Relaxed surfaces of Ba4PdTaO8 (Cmmm)

Miller indices refer to the conventional cell with roughly a = 5.9 Å, b = 13.3 Å, c = 5.9 Å. A slab's termination, or an adsorbate's site, needn't be the most stable one. Unless it was free, the lattice is the bulk crystal's, which may come from another functional.

A (010) slab (16 Ba, 32 O, 4 Pd and 4 Ta atoms), relaxed in r2SCAN:
56
Lattice="5.8466 0 0 0 11.7129 0 0 0 26.5037" pbc="T T F"
O 0 0.001 7.921
O 2.923 2.927 7.948
O 0 5.857 7.921
O 2.923 8.784 7.948
Ba 2.923 0.001 8.061
Ba 0 2.928 8.066
Ba 2.923 5.857 8.061
Ba 0 8.785 8.066
O 1.526 1.527 9.933
O 4.32 1.527 9.933
Ta 2.923 2.928 9.927
O 1.526 4.329 9.933
O 4.32 4.329 9.933
O 1.526 7.384 9.933
O 4.32 7.384 9.933
Ta 2.923 8.785 9.927
O 1.526 10.186 9.933
O 4.32 10.186 9.933
Pd 0 0 9.956
Pd 0 5.857 9.956
Ba 2.923 0 11.854
Ba 0 2.928 11.881
Ba 2.923 5.856 11.854
Ba 0 8.785 11.881
O 0 0 12.033
O 2.923 2.929 11.965
O 0 5.856 12.033
O 2.923 8.785 11.965
O 2.923 -0.001 14.538
O 0 2.928 14.471
O 2.923 5.856 14.538
O 0 8.785 14.471
Ba 0 0 14.622
Ba 2.923 2.928 14.65
Ba 0 5.856 14.622
Ba 2.923 8.785 14.65
Pd 0 2.928 16.547
Pd 0 8.785 16.547
Ta 2.923 0 16.577
O 1.526 1.401 16.57
O 4.32 1.401 16.57
O 1.526 4.456 16.571
O 4.32 4.456 16.571
Ta 2.923 5.856 16.577
O 1.526 7.257 16.57
O 4.32 7.257 16.57
O 1.526 10.312 16.571
O 4.32 10.312 16.571
Ba 0 0 18.437
Ba 2.923 2.928 18.443
Ba 0 5.856 18.437
Ba 2.923 8.784 18.443
O 2.923 0.001 18.556
O 0 2.928 18.582
O 2.923 5.857 18.556
O 0 8.784 18.582
